Relaxed point defects in NaScCu2Si2Se6 (C2)

Each is one defect in a periodic cell, named by the atoms that it adds and removes. Nearby atoms may have rearranged, and its site needn't be the most stable one. Unless it was free, the lattice is the bulk crystal's, which may come from another functional.

Cu in place of one Na atom (Cu9Na3Sc4Se24Si8, charge +1, atomic moments summing to 0.8 μB), relaxed in r2SCAN+rVV10:
48
Lattice="5.5528 -5.6627 -7.7193 5.5528 5.6627 -7.7193 7.5557 -5.6627 7.5583" pbc="T T T"
Si 11.128 0.004 -14.435
Se 11.197 -3.71 -9.74
Se 11.027 -0.253 -9.716
Se 7.832 1.87 -9.7
Se 7.642 -1.865 -9.447
Cu 8.923 -3.838 -9.162
Si 8.913 -0.037 -8.951
Cu 15.618 -4.232 -8.507
Sc 12.092 -1.888 -7.77
Sc 5.69 -1.944 -7.573
Si 12.064 -5.703 -6.807
Si 8.858 0.028 -6.655
Cu 8.745 -3.69 -6.559
Se 16.391 -5.65 -6.473
Cu 5.522 1.761 -6.404
Se 9.883 -5.78 -6.14
Cu 15.287 -3.543 -6.098
Se 9.85 1.985 -6.068
Se 6.71 3.791 -6.108
Se 10.061 -1.788 -5.987
Se 12.965 -3.791 -5.947
Se 6.497 -3.81 -5.803
Se 6.754 -0.165 -5.798
Na 10.88 -3.914 -3.978
Na 7.909 2.208 -3.908
Cu 3.327 -2.027 -3.293
Se 11.88 -1.786 -2.113
Se 8.726 -0.205 -2.1
Se 2.185 -0.142 -2.079
Se 12.157 -9.347 -1.957
Se 5.376 -1.894 -1.968
Se 8.875 -3.971 -1.941
Se 12.082 -5.833 -1.797
Se 8.861 -7.785 -1.501
Cu 6.555 -3.895 -1.516
Cu 13.087 -3.701 -1.453
Si 6.579 -0.003 -1.376
Si 9.929 -5.807 -1.066
Sc 9.813 -1.967 -0.308
Sc 3.252 -1.91 -0.177
Cu 6.606 -3.887 1.141
Si 9.831 -5.622 1.207
Se 7.76 -1.84 1.494
Se 10.797 -3.629 1.728
Se 11.153 -7.381 1.943
Se 7.67 -5.86 1.881
Na 8.606 -3.478 3.676
Si 7.581 -5.665 6.274

Cu in place of one Sc atom (Cu9Na4Sc3Se24Si8, charge +2, atomic moments summing to 1.5 μB), relaxed in r2SCAN+rVV10:
48
Lattice="5.5528 -5.6627 -7.7193 5.5528 5.6627 -7.7193 7.5557 -5.6627 7.5583" pbc="T T T"
Si 11.124 0.012 -14.221
Se 10.906 -0.2 -9.687
Se 11.151 -3.724 -9.615
Se 7.802 1.892 -9.609
Se 7.528 -1.965 -9.319
Cu 15.321 -3.658 -9.091
Cu 8.881 -3.873 -8.994
Si 8.77 -0.052 -8.9
Sc 12.141 -1.849 -7.822
Cu 5.598 -1.928 -7.705
Si 12.093 -5.689 -6.652
Si 8.773 -0.043 -6.633
Cu 15.378 -3.932 -6.538
Cu 5.63 1.875 -6.512
Cu 8.858 -3.744 -6.418
Se 13.091 -3.745 -5.987
Se 10.106 -1.776 -5.979
Se 6.565 -0.23 -6.013
Se 9.77 1.907 -5.978
Se 6.827 3.847 -5.988
Se 16.557 -5.892 -5.871
Se 9.923 -5.818 -5.943
Se 6.579 -3.721 -5.86
Na 10.936 -3.695 -3.958
Na 4.394 -3.635 -3.891
Na 7.701 1.942 -3.92
Se 12.014 -5.745 -2.066
Se 8.561 -7.366 -1.987
Se 8.827 -3.664 -1.9
Se 5.35 -1.797 -1.884
Se 11.837 -1.681 -1.927
Se 2.107 -0.158 -1.91
Se 8.765 -0.088 -1.907
Se 12.106 -9.242 -1.791
Cu 13.024 -3.695 -1.524
Cu 6.496 -3.839 -1.387
Si 9.871 -5.616 -1.332
Si 6.584 0.002 -1.212
Sc 3.281 -1.906 -0.116
Sc 9.852 -1.889 -0.047
Si 9.915 -5.715 0.947
Cu 6.528 -3.922 1.219
Se 11.133 -7.627 1.39
Se 10.877 -3.789 1.698
Se 7.731 -1.882 1.665
Se 7.795 -5.882 1.775
Na 8.685 -3.65 3.732
Si 7.554 -5.575 6.476

Cu in place of one Sc atom (Cu9Na4Sc3Se24Si8, charge +4), relaxed in r2SCAN+rVV10:
48
Lattice="5.5528 -5.6627 -7.7193 5.5528 5.6627 -7.7193 7.5557 -5.6627 7.5583" pbc="T T T"
Si 11.095 0.024 -14.386
Se 11.199 -3.651 -9.673
Se 7.802 1.762 -9.678
Se 10.971 -0.138 -9.55
Cu 9.02 -4.347 -9.329
Cu 15.353 -3.742 -9.08
Se 7.737 -2.164 -8.946
Si 8.827 -0.063 -8.781
Sc 12.144 -1.821 -7.692
Cu 5.526 -1.95 -7.635
Cu 8.828 -3.423 -7.038
Si 12.008 -5.648 -6.785
Cu 15.338 -3.874 -6.511
Si 8.793 0.064 -6.513
Cu 5.559 1.891 -6.355
Se 9.762 -5.57 -6.258
Se 6.564 -3.675 -6.089
Se 6.808 3.887 -6.102
Se 16.555 -5.846 -5.965
Se 13.057 -3.789 -5.966
Se 9.786 2.061 -5.992
Se 10.086 -1.714 -5.872
Se 6.623 -0.131 -5.814
Na 10.862 -3.851 -3.999
Na 4.488 -3.777 -3.894
Na 7.792 2.136 -3.923
Se 1.985 -0.36 -2.191
Se 5.362 -1.792 -1.993
Se 8.779 -0.122 -2.004
Se 12.084 -9.289 -1.906
Se 8.892 -3.751 -1.857
Se 11.774 -1.819 -1.926
Se 8.613 -7.4 -1.819
Se 12.134 -5.827 -1.719
Cu 6.575 -3.737 -1.257
Cu 13.097 -3.702 -1.34
Si 6.603 0.024 -1.338
Si 9.91 -5.669 -1.137
Sc 3.238 -1.914 -0.277
Sc 9.781 -1.882 -0.04
Si 9.896 -5.695 1.14
Cu 6.51 -3.985 1.288
Se 11.128 -7.626 1.538
Se 7.594 -1.859 1.615
Se 10.816 -3.722 1.818
Se 7.766 -5.892 1.931
Na 8.686 -3.4 3.813
Si 7.493 -5.649 6.294

Cu in place of one Sc atom (Cu9Na4Sc3Se24Si8, charge +3, atomic moments summing to 0.8 μB), relaxed in r2SCAN+rVV10:
48
Lattice="5.5528 -5.6627 -7.7193 5.5528 5.6627 -7.7193 7.5557 -5.6627 7.5583" pbc="T T T"
Si 11.096 0.029 -14.399
Se 11.198 -3.66 -9.669
Se 7.798 1.754 -9.671
Se 10.959 -0.168 -9.563
Cu 9.009 -4.337 -9.318
Cu 15.354 -3.757 -9.099
Se 7.732 -2.163 -8.949
Si 8.822 -0.075 -8.782
Sc 12.146 -1.819 -7.693
Cu 5.515 -1.954 -7.628
Cu 8.827 -3.424 -7.015
Si 12.024 -5.647 -6.784
Cu 15.334 -3.848 -6.521
Si 8.793 0.065 -6.515
Se 9.778 -5.579 -6.263
Cu 5.554 1.886 -6.345
Se 6.548 -3.669 -6.062
Se 6.807 3.887 -6.095
Se 16.548 -5.828 -5.983
Se 13.05 -3.78 -5.965
Se 9.793 2.058 -6.004
Se 10.098 -1.704 -5.875
Se 6.634 -0.124 -5.796
Na 10.85 -3.845 -3.999
Na 4.485 -3.778 -3.89
Na 7.792 2.136 -3.927
Se 1.987 -0.364 -2.191
Se 5.373 -1.808 -1.974
Se 8.772 -0.134 -2.017
Se 12.08 -9.302 -1.939
Se 8.889 -3.745 -1.853
Se 11.771 -1.81 -1.948
Se 8.615 -7.407 -1.818
Se 12.13 -5.827 -1.713
Cu 6.567 -3.782 -1.272
Cu 13.087 -3.69 -1.342
Si 6.605 0.019 -1.337
Si 9.905 -5.668 -1.13
Sc 3.234 -1.917 -0.276
Sc 9.802 -1.881 -0.044
Si 9.893 -5.688 1.139
Cu 6.532 -3.968 1.285
Se 11.128 -7.603 1.561
Se 7.621 -1.846 1.616
Se 10.811 -3.716 1.819
Se 7.765 -5.892 1.931
Na 8.694 -3.399 3.813
Si 7.494 -5.65 6.305

Cu in place of one Sc atom (Cu9Na4Sc3Se24Si8, charge +1, atomic moments summing to 0.8 μB), relaxed in r2SCAN+rVV10:
48
Lattice="5.5528 -5.6627 -7.7193 5.5528 5.6627 -7.7193 7.5557 -5.6627 7.5583" pbc="T T T"
Si 11.117 0.023 -14.215
Se 10.905 -0.194 -9.669
Se 11.124 -3.734 -9.606
Se 7.822 1.936 -9.604
Se 7.493 -1.888 -9.396
Cu 15.344 -3.703 -9.13
Cu 8.832 -3.776 -9.014
Si 8.755 -0.025 -8.91
Sc 12.137 -1.871 -7.819
Cu 5.601 -1.904 -7.717
Si 12.105 -5.714 -6.642
Cu 15.4 -3.878 -6.562
Si 8.771 -0.063 -6.646
Cu 5.607 1.894 -6.511
Cu 8.869 -3.863 -6.401
Se 13.104 -3.766 -5.993
Se 10.068 -1.834 -6.032
Se 6.565 -0.217 -6.029
Se 9.767 1.875 -5.954
Se 6.814 3.85 -5.952
Se 9.967 -5.889 -5.867
Se 16.535 -5.873 -5.884
Se 6.6 -3.727 -5.831
Na 10.943 -3.668 -3.965
Na 4.403 -3.637 -3.892
Na 7.67 1.934 -3.916
Se 12.012 -5.717 -2.087
Se 8.573 -7.387 -1.972
Se 8.826 -3.669 -1.911
Se 5.33 -1.805 -1.856
Se 11.852 -1.655 -1.947
Se 2.145 -0.139 -1.853
Se 8.732 -0.104 -1.928
Se 12.126 -9.239 -1.805
Cu 13.04 -3.668 -1.538
Cu 6.496 -3.838 -1.379
Si 9.875 -5.617 -1.338
Si 6.561 -0.002 -1.202
Sc 3.275 -1.901 -0.069
Sc 9.868 -1.878 -0.07
Si 9.918 -5.712 0.939
Cu 6.525 -3.94 1.223
Se 11.157 -7.592 1.417
Se 7.755 -1.906 1.642
Se 10.856 -3.776 1.687
Se 7.793 -5.902 1.769
Na 8.686 -3.695 3.734
Si 7.577 -5.564 6.503

Cu in place of one Sc atom (Cu9Na4Sc3Se24Si8, charge -1, atomic moments summing to 0.8 μB), relaxed in r2SCAN+rVV10:
48
Lattice="5.5528 -5.6627 -7.7193 5.5528 5.6627 -7.7193 7.5557 -5.6627 7.5583" pbc="T T T"
Si 11.131 0.002 -14.139
Se 10.897 -0.179 -9.702
Se 11.129 -3.738 -9.632
Se 7.798 1.957 -9.552
Se 7.46 -1.831 -9.421
Cu 15.356 -3.675 -9.125
Cu 8.829 -3.709 -9.033
Si 8.748 -0.026 -8.923
Sc 12.148 -1.869 -7.879
Cu 5.744 -2.075 -7.56
Si 8.782 -0.063 -6.653
Si 12.104 -5.696 -6.629
Cu 15.412 -3.872 -6.535
Cu 5.62 1.812 -6.489
Cu 8.839 -3.904 -6.391
Se 10.061 -1.875 -6.12
Se 13.097 -3.739 -6.017
Se 9.825 1.849 -5.96
Se 16.519 -5.89 -5.869
Se 6.63 -0.254 -5.948
Se 6.798 3.791 -5.938
Se 9.98 -5.903 -5.85
Se 6.586 -3.79 -5.686
Na 10.899 -3.556 -3.974
Na 4.312 -3.607 -3.891
Na 7.694 1.878 -3.938
Se 11.935 -5.674 -2.326
Se 8.573 -7.384 -2.022
Se 8.785 -3.648 -1.896
Se 11.878 -1.648 -1.905
Se 8.728 -0.089 -1.893
Se 5.298 -1.787 -1.841
Se 2.144 -0.099 -1.756
Se 12.163 -9.223 -1.747
Cu 12.998 -3.714 -1.567
Si 9.894 -5.6 -1.427
Cu 6.459 -3.823 -1.437
Si 6.552 0.002 -1.192
Sc 9.875 -1.88 -0.087
Sc 3.274 -1.902 -0.008
Si 9.933 -5.738 0.862
Cu 6.584 -3.878 1.187
Se 11.154 -7.569 1.422
Se 10.857 -3.798 1.634
Se 7.786 -5.879 1.676
Se 7.789 -1.862 1.662
Na 8.689 -3.719 3.748
Si 7.555 -5.542 6.574

Cu in place of one Si atom (Cu9Na4Sc4Se24Si7, charge +1), relaxed in r2SCAN+rVV10:
48
Lattice="5.5528 -5.6627 -7.7193 5.5528 5.6627 -7.7193 7.5557 -5.6627 7.5583" pbc="T T T"
Se 7.9 1.927 -9.682
Se 11.159 -3.708 -9.602
Se 7.612 -1.797 -9.601
Se 11.026 -0.143 -9.6
Cu 15.469 -3.813 -9.071
Cu 8.85 -3.741 -9.09
Si 8.843 0.002 -8.948
Sc 12.111 -1.885 -7.791
Si 12.09 -5.667 -6.655
Si 8.779 0.014 -6.653
Cu 5.522 1.968 -6.637
Cu 8.776 -3.742 -6.459
Se 6.648 4.062 -6.523
Cu 15.343 -3.829 -6.37
Se 9.913 -5.788 -5.965
Se 6.55 -3.543 -5.979
Se 10.033 -1.783 -5.991
Se 13.013 -3.707 -5.929
Se 6.615 -0.047 -5.89
Se 9.759 1.945 -5.913
Se 16.343 -5.864 -5.814
Na 7.493 2.383 -4.079
Na 4.571 -3.829 -3.905
Na 10.889 -3.651 -3.934
Se 11.929 -5.921 -2.15
Se 5.389 -1.752 -1.968
Se 8.766 -0.139 -1.959
Se 8.853 -3.701 -1.9
Se 8.637 -7.519 -1.836
Se 11.949 -1.902 -1.769
Se 2.23 -0.152 -1.821
Se 12.251 -9.617 -1.679
Cu 13.139 -3.961 -1.648
Cu 6.53 -3.735 -1.387
Si 9.829 -5.66 -1.284
Si 6.617 0.017 -1.23
Si 13.388 -0.399 -0.845
Sc 13.146 -7.456 -0.224
Sc 3.405 -1.936 -0.149
Sc 9.839 -1.832 -0.048
Cu 12.142 -10.211 0.589
Si 9.832 -5.66 1.001
Cu 6.508 -3.81 1.237
Se 11.046 -7.475 1.636
Se 10.818 -3.745 1.73
Se 7.729 -1.836 1.725
Se 7.68 -5.817 1.762
Na 8.688 -3.86 3.783

Cu in place of one Si atom (Cu9Na4Sc4Se24Si7, charge +3), loosely relaxed in r2SCAN+rVV10:
48
Lattice="5.5528 -5.6627 -7.7193 5.5528 5.6627 -7.7193 7.5557 -5.6627 7.5583" pbc="T T T"
Se 11.169 -3.726 -9.696
Se 7.573 -1.793 -9.673
Se 11.015 -0.167 -9.7
Se 7.886 1.89 -9.697
Cu 8.856 -3.696 -9.159
Cu 15.388 -3.697 -9.084
Si 8.84 -0.041 -9.002
Sc 12.17 -1.898 -7.917
Sc 5.635 -1.737 -7.765
Se 6.492 3.609 -6.831
Si 12.078 -5.67 -6.653
Si 8.851 -0.058 -6.691
Cu 8.745 -3.813 -6.496
Cu 15.379 -3.902 -6.364
Cu 5.369 1.52 -6.286
Se 10.086 -1.885 -6.11
Se 13.054 -3.709 -6.002
Se 6.542 -3.584 -6.009
Se 9.809 1.883 -5.952
Se 9.909 -5.827 -5.934
Se 16.498 -5.886 -5.835
Se 6.764 -0.251 -5.731
Na 7.583 2.374 -4.115
Na 10.946 -3.641 -3.959
Na 4.564 -3.771 -3.919
Se 8.707 -7.373 -1.981
Se 5.409 -1.805 -1.969
Se 12.087 -5.551 -1.939
Se 8.863 -3.626 -1.881
Se 11.826 -1.703 -1.886
Se 8.757 -0.073 -1.877
Se 12.143 -9.417 -1.727
Se 2.207 -0.114 -1.733
Cu 6.555 -3.805 -1.402
Si 9.883 -5.555 -1.238
Cu 13.222 -3.537 -1.158
Si 6.573 0.008 -1.237
Si 13.323 -0.366 -0.835
Sc 3.443 -1.981 -0.17
Sc 9.788 -1.81 0.005
Cu 12.134 -10.168 0.484
Si 9.78 -5.684 1.043
Cu 6.57 -3.744 1.221
Se 11.029 -7.508 1.615
Se 7.605 -5.835 1.696
Se 10.697 -3.761 1.843
Se 7.749 -1.783 1.807
Na 8.542 -3.987 3.817

Cu in place of one Si atom (Cu9Na4Sc4Se24Si7, charge -3), loosely relaxed in r2SCAN+rVV10:
48
Lattice="5.5528 -5.6627 -7.7193 5.5528 5.6627 -7.7193 7.5557 -5.6627 7.5583" pbc="T T T"
Cu 10.677 -0.097 -14.237
Se 7.895 1.965 -9.67
Se 11.14 -3.712 -9.602
Se 7.618 -1.777 -9.612
Se 11.028 -0.112 -9.577
Cu 8.785 -3.788 -9.069
Cu 15.375 -3.628 -9.105
Si 8.827 0.025 -8.948
Sc 12.162 -1.895 -7.795
Sc 5.626 -2.015 -7.712
Si 12.092 -5.767 -6.667
Si 8.817 -0.043 -6.658
Cu 8.825 -3.868 -6.471
Cu 5.65 1.736 -6.47
Cu 15.338 -3.897 -6.409
Se 6.52 -3.809 -6.121
Se 10.076 -1.862 -6.092
Se 6.723 3.762 -6.105
Se 12.998 -3.782 -5.98
Se 9.851 1.865 -5.996
Se 9.953 -5.907 -5.88
Se 6.726 -0.26 -5.825
Se 16.236 -5.854 -5.485
Na 4.643 -3.77 -3.984
Na 10.846 -3.797 -3.965
Na 7.705 2.064 -4.003
Se 11.876 -1.736 -2.276
Se 12.109 -9.313 -2.061
Se 8.61 -7.319 -1.924
Se 12.034 -5.71 -1.914
Se 5.306 -1.756 -1.898
Se 8.778 -0.037 -1.874
Se 8.92 -3.567 -1.782
Se 2.034 -0.118 -1.781
Cu 13.109 -3.612 -1.519
Cu 6.58 -3.708 -1.391
Si 9.87 -5.538 -1.225
Si 6.58 0.001 -1.224
Si 12.911 0.001 -1.142
Sc 3.124 -1.884 -0.015
Sc 10.313 -1.572 0.039
Si 9.884 -5.679 1.048
Cu 6.594 -3.944 1.191
Se 7.809 -1.939 1.497
Se 11.055 -7.564 1.566
Se 7.749 -5.915 1.833
Se 10.912 -3.777 1.758
Na 8.677 -3.715 3.702

Cu in place of one Si atom (Cu9Na4Sc4Se24Si7, charge +2, atomic moments summing to 0.8 μB), relaxed in r2SCAN+rVV10:
48
Lattice="5.5528 -5.6627 -7.7193 5.5528 5.6627 -7.7193 7.5557 -5.6627 7.5583" pbc="T T T"
Se 11.177 -3.709 -9.688
Se 11.021 -0.156 -9.662
Se 7.902 1.895 -9.733
Se 7.576 -1.788 -9.642
Cu 8.873 -3.687 -9.151
Cu 15.394 -3.712 -9.105
Si 8.842 -0.027 -8.982
Sc 12.168 -1.893 -7.893
Sc 5.623 -1.748 -7.742
Se 6.522 3.66 -6.811
Si 12.064 -5.681 -6.676
Si 8.831 -0.057 -6.678
Cu 8.741 -3.821 -6.503
Cu 15.365 -3.902 -6.372
Cu 5.39 1.577 -6.319
Se 10.074 -1.886 -6.099
Se 13.035 -3.725 -6.006
Se 6.543 -3.606 -5.986
Se 9.805 1.882 -5.954
Se 9.903 -5.839 -5.944
Se 16.455 -5.892 -5.825
Se 6.743 -0.227 -5.722
Na 7.574 2.418 -4.115
Na 10.94 -3.669 -3.956
Na 4.567 -3.804 -3.927
Se 8.703 -7.382 -1.953
Se 5.4 -1.772 -2.012
Se 12.066 -5.577 -1.915
Se 8.857 -3.633 -1.882
Se 11.839 -1.717 -1.904
Se 8.762 -0.086 -1.899
Se 12.165 -9.446 -1.694
Se 2.219 -0.102 -1.735
Cu 6.532 -3.766 -1.414
Si 6.583 0.017 -1.254
Si 9.863 -5.557 -1.224
Cu 13.246 -3.541 -1.196
Si 13.325 -0.364 -0.85
Sc 3.444 -1.993 -0.197
Sc 9.805 -1.813 -0.024
Cu 12.146 -10.191 0.52
Si 9.785 -5.681 1.053
Cu 6.569 -3.791 1.213
Se 11.026 -7.509 1.625
Se 7.626 -5.857 1.747
Se 10.708 -3.752 1.832
Se 7.736 -1.806 1.754
Na 8.563 -3.937 3.822

Cu in place of one Si atom (Cu9Na4Sc4Se24Si7, charge -2, atomic moments summing to 0.7 μB), loosely relaxed in r2SCAN+rVV10:
48
Lattice="5.5528 -5.6627 -7.7193 5.5528 5.6627 -7.7193 7.5557 -5.6627 7.5583" pbc="T T T"
Cu 10.854 -0.284 -14.212
Se 7.982 1.942 -9.865
Se 11.208 -3.66 -9.638
Se 7.601 -1.753 -9.553
Se 11.051 -0.089 -9.497
Cu 8.874 -3.714 -9.146
Cu 15.351 -3.661 -9.08
Si 8.823 0.048 -8.935
Sc 12.197 -1.894 -7.769
Sc 5.651 -1.919 -7.552
Cu 5.319 1.168 -6.832
Si 12.028 -5.783 -6.723
Si 8.798 -0.018 -6.63
Se 6.526 3.353 -6.635
Cu 8.85 -3.817 -6.514
Cu 15.269 -3.868 -6.413
Se 6.549 -3.929 -6.164
Se 10.078 -1.839 -6.097
Se 9.88 -5.909 -5.976
Se 12.954 -3.833 -5.963
Se 9.817 1.913 -6.009
Se 16.285 -5.863 -5.699
Se 6.78 -0.319 -5.63
Na 7.567 2.248 -4.147
Na 4.709 -3.852 -4.019
Na 10.912 -3.73 -3.899
Se 11.865 -1.564 -2.161
Se 5.344 -1.726 -2.026
Se 12.125 -9.219 -1.885
Se 8.694 -7.298 -1.893
Se 8.79 -0.06 -1.887
Se 2.12 -0.044 -1.855
Se 8.935 -3.6 -1.762
Se 12.147 -5.484 -1.533
Cu 6.574 -3.654 -1.364
Cu 13.368 -3.244 -1.33
Si 6.595 0.021 -1.279
Si 9.883 -5.526 -1.064
Sc 3.196 -1.939 -0.206
Sc 10.149 -1.711 0.029
Si 9.825 -5.694 1.209
Cu 6.55 -4.019 1.191
Se 7.718 -1.973 1.463
Se 11.022 -7.585 1.668
Se 7.682 -5.959 1.938
Se 10.844 -3.804 1.919
Na 8.552 -3.607 3.731
Si 7.528 -5.533 6.583

Cu in place of one Se atom (Cu9Na4Sc4Se23Si8, charge +1), relaxed in r2SCAN+rVV10:
48
Lattice="5.5528 -5.6627 -7.7193 5.5528 5.6627 -7.7193 7.5557 -5.6627 7.5583" pbc="T T T"
Si 11.291 -0.36 -14.374
Se 11.124 -3.599 -9.531
Se 7.582 -1.707 -9.391
Se 10.944 -0.01 -9.437
Cu 15.394 -3.754 -9.211
Se 7.762 2.065 -9.231
Cu 8.804 -3.712 -9.029
Si 8.798 0.06 -8.668
Sc 12.136 -1.821 -7.67
Sc 5.644 -2.084 -7.488
Cu 6.461 3.177 -7.215
Cu 5.129 0.844 -7.01
Si 12.172 -5.66 -6.708
Cu 15.508 -3.882 -6.579
Cu 8.904 -3.727 -6.398
Si 8.809 0.042 -6.401
Se 16.64 -5.926 -6.07
Se 13.187 -3.763 -5.971
Se 10.036 -5.777 -5.879
Se 10.101 -1.756 -5.863
Se 6.639 -4.034 -5.813
Se 9.705 2.069 -5.835
Se 6.688 -0.256 -5.613
Na 7.37 2.342 -4.082
Na 10.975 -3.77 -3.959
Na 4.398 -3.85 -3.876
Se 11.836 -1.637 -2.146
Se 8.722 -0.089 -2.06
Se 5.372 -1.694 -2.014
Se 2.219 -0.069 -1.97
Se 12.174 -9.306 -1.929
Se 8.864 -3.717 -1.939
Se 8.578 -7.432 -1.844
Se 12.028 -5.794 -1.696
Cu 12.94 -3.61 -1.631
Cu 6.548 -3.634 -1.3
Si 6.598 0.1 -1.277
Si 9.778 -5.64 -1.158
Sc 9.877 -1.829 -0.22
Sc 3.528 -1.671 -0.136
Si 9.792 -5.66 1.126
Cu 6.458 -3.849 1.312
Se 7.789 -1.879 1.524
Se 11.047 -7.502 1.723
Se 10.883 -3.721 1.663
Se 7.674 -5.808 1.964
Na 8.75 -3.509 3.731
Si 7.619 -5.606 6.374

Cu in place of one Se atom (Cu9Na4Sc4Se23Si8, charge -1), relaxed in r2SCAN+rVV10:
48
Lattice="5.5528 -5.6627 -7.7193 5.5528 5.6627 -7.7193 7.5557 -5.6627 7.5583" pbc="T T T"
Si 11.215 0.019 -14.345
Se 10.972 -0.209 -9.661
Se 11.172 -3.788 -9.64
Se 7.793 1.799 -9.638
Se 7.763 -2.065 -9.177
Cu 15.343 -3.791 -9.096
Cu 8.938 -4.654 -8.849
Si 8.852 -0.062 -8.842
Sc 12.112 -1.948 -7.806
Sc 5.577 -1.905 -7.586
Cu 8.406 -3.174 -7.048
Cu 9.714 -5.201 -6.664
Si 8.897 0.108 -6.569
Cu 15.477 -3.821 -6.501
Si 11.914 -5.668 -6.434
Cu 5.593 1.931 -6.348
Se 16.621 -5.853 -6.026
Se 13.168 -3.716 -6.046
Se 10.062 -1.771 -5.957
Se 9.856 2.119 -6.041
Se 6.921 3.891 -6.009
Se 6.737 -0.085 -5.817
Se 6.48 -3.707 -5.748
Na 11.041 -3.75 -4.003
Na 7.781 1.933 -3.888
Na 4.361 -3.753 -3.822
Se 1.934 -0.386 -2.399
Se 12.116 -9.371 -1.908
Se 8.613 -7.451 -1.889
Se 12.024 -5.848 -1.943
Se 8.886 -3.749 -1.917
Se 5.399 -1.836 -1.856
Se 11.814 -1.821 -1.873
Se 8.698 -0.175 -1.839
Cu 6.56 -3.855 -1.396
Cu 13.065 -3.779 -1.433
Si 9.869 -5.678 -1.22
Si 6.547 -0.01 -1.036
Sc 3.185 -1.754 -0.332
Sc 9.809 -1.897 -0.052
Si 9.823 -5.671 1.066
Cu 6.624 -3.76 1.241
Se 11.071 -7.456 1.727
Se 7.654 -5.812 1.738
Se 10.828 -3.739 1.746
Se 7.806 -1.777 1.724
Na 8.705 -3.524 3.797
Si 7.575 -5.688 6.338

Cu in place of one Se atom (Cu9Na4Sc4Se23Si8, charge -3), loosely relaxed in r2SCAN+rVV10:
48
Lattice="5.5528 -5.6627 -7.7193 5.5528 5.6627 -7.7193 7.5557 -5.6627 7.5583" pbc="T T T"
Na 9.988 1.311 -11.997
Se 7.626 -1.686 -9.847
Se 11.045 -0.211 -9.592
Se 7.917 1.92 -9.594
Se 11.01 -3.777 -9.485
Cu 15.473 -4.299 -8.944
Si 8.859 -0.037 -8.926
Cu 8.02 -3.639 -8.504
Sc 12.142 -2.013 -7.769
Se 16.36 -5.489 -6.854
Si 12.114 -5.762 -6.66
Si 6.59 -4.042 -6.677
Cu 15.209 -3.423 -6.621
Si 8.889 -0.053 -6.621
Cu 5.596 1.818 -6.354
Cu 8.78 -3.796 -6.131
Se 9.858 1.883 -5.979
Se 6.673 3.864 -6.027
Se 13.005 -3.791 -5.886
Se 10.13 -1.816 -5.923
Se 10 -5.879 -5.841
Se 6.734 -0.244 -5.849
Cu 6.668 -2.539 -5.072
Na 7.623 2.2 -3.925
Na 11.064 -3.5 -3.788
Se 8.534 -0.301 -2.28
Se 11.966 -5.838 -2.147
Se 12.155 -9.498 -2.023
Se 8.815 -3.888 -2.046
Se 5.227 -1.841 -1.882
Se 2.039 -0.195 -1.711
Se 8.752 -7.735 -1.648
Se 12.02 -1.826 -1.61
Cu 13.161 -3.884 -1.462
Cu 6.516 -3.757 -1.513
Si 9.869 -5.758 -1.268
Si 6.5 -0.063 -1.258
Sc 13.172 -7.576 -0.364
Sc 9.734 -1.857 -0.306
Sc 3.086 -1.862 0.064
Si 9.908 -5.64 1.017
Cu 6.607 -3.83 1.19
Se 10.809 -3.658 1.646
Se 11.191 -7.384 1.688
Se 7.727 -5.859 1.699
Se 7.839 -1.877 1.684
Na 8.744 -4.025 3.794
Si 7.507 -5.506 7.121

Si in place of one Na atom (Cu8Na3Sc4Se24Si9, charge +1), loosely relaxed in r2SCAN+rVV10:
48
Lattice="5.5528 -5.6627 -7.7193 5.5528 5.6627 -7.7193 7.5557 -5.6627 7.5583" pbc="T T T"
Si 11.087 -0.028 -14.163
Se 10.967 -0.181 -9.804
Se 11.145 -3.713 -9.742
Se 7.844 1.976 -9.728
Se 7.564 -1.797 -9.569
Cu 8.851 -3.73 -9.099
Cu 15.295 -3.802 -9.015
Si 8.83 0.016 -9.033
Sc 12.096 -1.885 -7.888
Sc 5.623 -1.855 -7.669
Si 12.054 -5.69 -6.754
Si 8.832 0.034 -6.742
Cu 8.826 -3.781 -6.474
Cu 5.51 1.86 -6.39
Cu 15.448 -3.88 -6.285
Se 13.068 -3.754 -6.093
Se 10.042 -1.791 -6.113
Se 9.85 1.956 -6.098
Se 9.923 -5.822 -5.969
Se 6.807 3.81 -5.98
Se 6.725 -0.126 -5.879
Se 16.525 -5.913 -5.785
Se 6.499 -3.726 -5.736
Na 10.979 -3.659 -3.974
Si 4.364 -3.41 -3.978
Na 7.843 1.996 -3.949
Se 5.298 -1.819 -1.989
Se 8.739 -0.173 -1.971
Se 8.636 -7.44 -1.869
Se 12.012 -5.783 -1.916
Se 8.869 -3.729 -1.858
Se 11.869 -1.745 -1.858
Se 12.063 -9.342 -1.809
Se 2.098 -0.072 -1.834
Cu 6.507 -3.821 -1.554
Cu 13.093 -3.725 -1.457
Si 6.567 0.019 -1.333
Si 9.863 -5.662 -1.174
Sc 3.243 -1.863 -0.123
Sc 9.829 -1.887 -0.062
Si 9.777 -5.631 1.121
Cu 6.61 -3.842 1.117
Se 7.737 -1.812 1.636
Se 11.075 -7.489 1.699
Se 7.63 -5.869 1.799
Se 10.776 -3.722 1.814
Na 8.512 -3.683 3.75
Si 7.526 -5.607 6.545
